Relaxed structures: amorphous Fe57B24Ta19

A learned potential made each cell by melting and quenching, and DFT then relaxed it at 0 K.

A cell of the glass, with its volume free (B23Fe56Ta19), relaxed in r2SCAN:
98
Lattice="10.3996 0 0 0 10.3996 0 0 0 10.3996" pbc="T T T"
Fe 7.535 4.722 0.462
Fe 7.329 8.055 0.529
Ta 7.795 0.377 0.586
Fe 4.717 8.226 0.65
Fe 9.631 8.793 0.797
Ta 1.989 9.311 0.845
B 5.314 4.597 0.882
B 0.386 2.495 1.091
Fe 6.478 2.657 1.169
Fe 3.924 3.104 1.194
Fe 1.555 4.151 1.228
Ta 4.561 0.572 1.373
Ta 3.427 5.969 1.538
Fe 2.071 1.486 1.619
Ta 0.609 6.599 1.583
Fe 8.846 2.854 1.668
Fe 8.614 6.364 1.737
Ta 6.132 6.46 2.054
Fe 6.182 9.317 2.211
Ta 10.087 0.585 2.451
B 0.409 8.803 2.526
B 5.46 2.185 2.835
B 2.793 3.891 2.867
Fe 7.272 1.067 3.037
Fe 0.845 2.901 3.183
Fe 7.258 4.225 3.209
Fe 4.813 4.277 3.207
Fe 9.616 4.812 3.231
Ta 4.073 8.296 3.193
Ta 8.315 8.616 3.19
Fe 2.277 10.355 3.316
Fe 3.559 2.118 3.539
Fe 1.79 7.78 3.584
B 8.019 6.261 3.756
Fe 1.753 5.377 3.89
Fe 4.917 0.228 4.025
Fe 8.86 2.481 4.357
Fe 5.86 6.398 4.434
Fe 0.127 9.293 4.471
B 8.9 0.227 4.56
Fe 5.998 2.539 4.745
Fe 0.536 1.215 4.968
B 2.652 1.165 5.031
B 5.973 4.509 5.06
Ta 10.033 6.854 5.098
B 7.592 7.25 5.139
Fe 2.272 3.249 5.241
Fe 0.073 4.101 5.38
Fe 3.318 6.828 5.435
Fe 7.004 0.507 5.487
Fe 7.976 4.954 5.571
Ta 2.61 9.374 5.677
Ta 5.509 8.657 5.781
Fe 4.105 4.466 5.852
Fe 8.474 8.993 5.866
B 7.76 2.359 6.017
B 1.724 5.421 6.029
Fe 4.411 1.266 6.149
Fe 5.814 5.969 6.708
Fe 0.266 9.58 6.72
Fe 1.84 1.484 6.958
Fe 6.283 3.265 6.984
Fe 9.128 3.336 7.159
B 7.051 9.553 7.183
Fe 7.647 7.204 7.306
Fe 9.914 5.538 7.359
B 9.531 7.985 7.414
B 3.649 8.116 7.421
Ta 8.791 0.755 7.468
B 4.159 9.85 7.466
Fe 1.476 4.041 7.646
Ta 1.352 7.315 7.593
Fe 3.837 2.977 7.73
Fe 3.468 5.861 7.68
B 5.072 4.591 8.035
B 3.536 0.986 8.22
B 0.558 0.647 8.329
B 0.035 2.271 8.329
Fe 7.559 4.827 8.31
Fe 2.15 9.738 8.314
Ta 5.967 0.829 8.408
Fe 5.55 8.445 8.418
Fe 7.912 9.069 8.934
Fe 10.272 9.256 9.03
Fe 7.919 2.475 9.352
Fe 5.722 3.402 9.537
Ta 9.177 6.755 9.492
Ta 1.976 2.244 9.649
Fe 1.412 5.601 9.63
Ta 5.719 6.229 9.581
Fe 3.105 7.442 9.566
Fe 4.01 9.996 9.633
B 4.271 1.89 9.65
Fe 3.574 4.495 9.676
Ta 9.915 3.982 9.847
B 0.934 7.693 9.924
Fe 10.104 1.023 10.209
B 6.007 9.585 10.217

A cell of the glass, with its volume free (B25Fe58Ta19), relaxed in r2SCAN:
102
Lattice="10.4928 0 0 0 10.4928 0 0 0 10.4928" pbc="T T T"
B 4.98 0.896 0.057
B 9.18 5.859 0.141
Fe 0.547 2.69 0.184
Ta 5.262 7.919 0.212
Fe 9.004 1.284 0.363
Fe 6.978 0.016 0.579
Ta 2.594 1.223 0.576
Fe 2.977 6.391 0.565
Fe 10.228 7.903 0.634
B 8.929 9.663 0.703
Fe 0.368 10.423 0.7
Fe 4.867 2.923 0.886
Fe 8.973 3.871 0.878
Fe 2.392 8.841 0.903
Ta 6.801 5.445 1.114
B 4.237 4.8 1.163
Ta 0.75 5.189 1.152
B 5.683 1.143 1.579
B 4.713 6.285 1.779
Fe 7.524 8.611 1.811
Fe 4.51 9.81 1.908
B 8.417 0.377 2.089
Fe 2.698 3.38 2.11
B 3.705 7.663 2.106
Fe 9.187 6.425 2.259
Ta 10.409 1.878 2.418
Ta 7.317 2.572 2.41
Fe 1.345 7.454 2.655
Fe 4.211 1.608 2.875
Ta 9.841 9.236 2.939
Fe 1.866 10.161 2.867
Fe 5.242 4.217 3.039
B 2.115 1.626 3.115
Fe 6.442 0.105 3.231
Fe 9.403 4.161 3.295
B 0.615 5.453 3.342
Ta 3.073 5.633 3.344
Ta 5.763 7.605 3.296
B 8.106 7.632 3.668
Fe 3.263 8.566 3.922
Fe 8.623 0.747 4.092
Fe 1.443 3.352 4.123
B 7.628 9.211 4.226
B 3.722 3.292 4.326
Ta 7.399 5.467 4.402
B 1.022 8.741 4.464
B 9.903 2.474 4.644
Fe 0.699 0.693 4.674
Ta 10.014 6.887 4.737
Fe 5.516 1.781 4.875
Fe 3.118 1.121 4.953
B 1.036 5.134 4.98
Fe 7.743 2.727 5.094
Fe 5.188 9.382 5.145
Fe 2.1 7.083 5.266
Fe 5.413 4.174 5.411
Fe 9.569 9.36 5.629
Fe 9.603 4.244 5.746
Fe 2.929 4.744 5.747
Fe 7.313 7.815 5.711
Ta 4.716 6.746 5.844
Fe 2.179 9.69 5.906
Ta 7.21 0.061 6.179
Fe 9.429 1.361 6.351
B 7.492 4.287 6.362
Fe 3.747 2.702 6.544
Ta 1.059 2.77 6.605
B 0.679 0.256 6.898
Fe 4.505 0.363 6.898
Fe 0.79 5.664 6.884
Fe 0.628 8.087 6.993
B 2.646 6.486 7.124
Ta 8.668 6.237 7.174
B 4.55 4.584 7.297
Fe 6.311 5.521 7.423
Ta 6.178 2.658 7.477
Fe 3.465 8.493 7.515
Fe 8.652 3.115 7.638
B 9.708 10.233 7.608
Fe 2.442 0.858 7.88
Fe 6.204 7.926 7.89
Fe 8.436 8.768 8.011
Fe 2.7 4.474 8.085
Fe 4.247 6.432 8.546
Fe 8.316 0.829 8.667
Fe 0.159 1.409 8.721
Ta 6.064 10.33 8.8
Ta 0.093 4.384 8.915
B 1.91 2.636 8.951
Fe 1.814 6.618 9.032
Fe 4.134 2.131 9.051
Fe 10.042 6.961 9.056
Ta 1.001 9.381 9.078
Fe 7.796 4.685 9.281
B 6.286 6.314 9.382
Fe 5.183 4.435 9.493
Fe 3.688 9.975 9.483
B 8.996 2.774 9.58
B 3.149 8.024 9.611
Fe 7.906 7.579 10.049
Fe 6.85 2.446 10.125
Fe 2.722 4.011 10.311

A cell of the glass, with its volume free (B23Fe56Ta19), relaxed in r2SCAN:
98
Lattice="10.4005 0 0 0 10.4005 0 0 0 10.4005" pbc="T T T"
B 3.961 1.68 0.032
Ta 6.291 1.519 0.114
Ta 8.499 3.816 0.06
Ta 9.319 7.959 0.109
Fe 6.838 8.62 0.136
Fe 4.628 9.658 0.051
B 9.834 5.733 0.734
B 2.382 4.39 0.874
Fe 0.754 10.025 0.869
Fe 7.534 5.975 1.082
Fe 8.606 0.285 1.222
Ta 4.692 3.682 1.214
Ta 1.726 6.701 1.295
Ta 4.992 6.705 1.441
B 6.292 10 1.467
Ta 2.048 2.168 1.572
Fe 9.867 2.483 1.641
Fe 3.013 8.98 1.621
Fe 4.384 0.803 2.1
Fe 0.634 4.484 2.09
B 8.989 4.869 2.196
B 9.752 8.965 2.183
Fe 7.761 8.495 2.298
Fe 7.547 3.329 2.378
Fe 9.778 6.831 2.537
B 2.098 0.077 2.718
B 5.798 2.261 2.813
Fe 3.08 4.955 2.796
Fe 5.196 8.809 2.79
Fe 10.293 0.471 2.963
Fe 6.938 0.557 3.033
B 8.649 1.695 3.132
Fe 1.156 8.62 3.111
Fe 5.786 4.485 3.43
Fe 7.646 6.272 3.439
B 2.898 1.252 3.675
Fe 4.036 2.935 3.705
Fe 3.093 7.232 3.694
Fe 1.673 3.292 4.014
Ta 9.572 3.57 4.241
Fe 3.368 9.461 4.217
Fe 9.563 8.596 4.422
Fe 6.863 8.657 4.386
Ta 0.825 6.045 4.473
Fe 7.249 2.355 4.592
Ta 5.313 6.59 4.736
Fe 1.311 0.245 4.801
Ta 5.041 0.849 4.837
B 7.208 0.052 5.118
Fe 9.24 0.866 5.152
Fe 7.489 4.726 5.284
Fe 3.234 4.871 5.266
B 0.625 2.174 5.43
Fe 2.897 2.107 5.734
Fe 7.984 7.116 5.717
Fe 1.454 8.336 5.701
B 3.425 7.83 5.952
Ta 5.414 3.578 6.069
B 10.304 9.735 6.186
Fe 9.43 5.141 6.45
Ta 5.529 8.861 6.555
Fe 8.335 9.418 6.577
Fe 2.998 9.936 6.733
Fe 9.435 2.581 6.793
Ta 7.046 1.28 6.978
Fe 1.897 6.284 6.96
Fe 1.161 1.046 7.089
Ta 1.347 3.712 7.115
Fe 4.303 6.197 7.093
Fe 10.029 7.36 7.116
Fe 6.632 6.095 7.388
B 9.502 0.594 7.468
Fe 3.738 3.923 7.618
Fe 7.673 3.961 7.704
Ta 4.331 1.356 7.948
B 0.26 5.465 8.087
Fe 7.782 7.987 8.235
Fe 2.955 8.102 8.243
B 6.05 2.922 8.386
B 9.745 3.891 8.395
Ta 0.605 9.315 8.386
B 4.336 9.519 8.413
Fe 6.345 9.956 8.655
Fe 8.191 1.985 8.941
Fe 8.841 5.837 8.983
Fe 5.199 7.534 8.997
Fe 8.615 10.115 9.198
Fe 0.891 6.911 9.283
Ta 0.193 1.77 9.435
B 4.683 3.108 9.43
Fe 5.963 4.872 9.401
Ta 3.36 5.5 9.492
Fe 2.518 0.295 9.601
Fe 2.575 2.938 9.57
B 7.001 6.708 9.639
Fe 0.733 4.448 9.963
B 1.967 8.629 10.157
B 3.474 7.68 10.324

A cell of the glass, with its volume free (B25Fe58Ta19), relaxed in r2SCAN:
102
Lattice="10.4956 0 0 0 10.4956 0 0 0 10.4956" pbc="T T T"
Fe 9.793 10.027 0.007
Fe 3.841 8.174 0.091
B 7.239 3.005 0.276
Ta 1.906 9.861 0.332
Fe 5.947 9.17 0.504
Fe 6.299 0.99 0.627
Fe 4.849 3.326 0.609
B 0.081 3.183 0.747
Fe 5.55 6.278 0.669
Fe 10.327 7.829 0.719
Fe 0.532 5.42 1.04
Fe 2.088 3.521 1.224
Ta 8.846 1.521 1.257
B 6.769 7.621 1.521
Fe 8.175 9.273 1.538
Fe 0.91 1.409 1.611
Fe 3.281 1.5 1.633
Fe 8.806 4.231 1.573
Fe 8.513 6.626 1.818
B 6.808 2.471 1.922
B 4.958 7.888 1.908
Fe 6.526 4.455 2.025
Ta 2.36 7.386 2.106
Fe 4.25 9.895 2.255
Fe 4.224 4.774 2.464
B 2.245 5.151 2.464
B 2.174 0.004 2.588
B 10.444 7.264 2.652
Ta 0.062 9.564 2.713
Fe 10.343 3.012 3.022
Fe 6.887 0.592 3.057
Fe 6.598 8.81 3.22
Ta 4.89 2.164 3.272
Fe 2.555 3.282 3.596
Ta 6.057 6.44 3.62
B 8.475 9.768 3.618
Ta 0.282 5.336 3.698
Fe 4.238 7.967 3.814
Fe 7.654 2.711 3.853
Fe 8.183 4.909 3.917
Fe 9.28 1.125 4.054
Fe 1.194 1.276 4.178
Ta 8.687 7.576 4.571
Fe 0.646 7.676 4.583
Ta 2.389 9.341 4.557
Fe 5.801 4.181 4.676
Ta 3.049 5.821 4.684
Ta 5.215 10.037 5.034
B 9.38 3.185 5.217
Fe 3.164 1.292 5.35
Fe 7.636 10.025 5.403
B 7.223 5.814 5.526
Fe 6.022 1.856 5.565
Ta 1.236 3.747 5.838
B 10.376 1.818 5.913
Fe 3.848 3.465 5.943
Fe 9.399 5.295 5.932
B 0.971 6.094 5.886
Ta 10.342 9.92 5.867
Fe 6.373 7.884 6.06
Fe 4.1 7.611 6.196
Fe 8.366 1.508 6.416
Fe 7.527 3.866 6.518
B 3.562 9.565 6.499
Fe 5.389 5.428 6.648
Fe 1.778 7.904 6.775
B 8.137 8.604 6.865
B 2.112 10.263 6.926
B 5.583 3.302 7.207
Fe 1.584 1.723 7.334
Fe 9.956 7.695 7.316
B 5.013 9.144 7.343
Fe 2.752 5.699 7.397
Fe 7.743 6.455 7.377
B 6.676 1.935 7.489
Fe 9.838 3.178 7.532
Ta 4.321 1.1 7.571
B 10.053 1.097 7.594
Fe 0.244 5.572 7.771
Fe 6.708 10.303 7.75
B 8.752 4.844 8.069
Fe 8.95 9.949 8.242
Fe 3.188 9.088 8.448
Fe 0.759 9.745 8.372
Fe 4.066 4.004 8.464
Ta 4.871 6.922 8.619
B 2.374 0.457 8.795
Fe 8.199 1.671 9.037
B 5.192 9.278 9.053
Fe 5.78 2.368 9.219
Ta 1.362 4.029 9.203
B 10.012 8.329 9.277
Ta 6.745 4.783 9.372
Ta 1.64 7.159 9.44
Ta 7.622 7.992 9.426
Fe 0.372 1.563 9.585
Fe 9.433 6.18 9.664
Fe 2.977 2.214 9.75
Fe 9.216 3.715 9.801
B 7.754 10.325 10.107
Fe 4.263 0.301 10.185
Fe 3.324 5.349 10.488
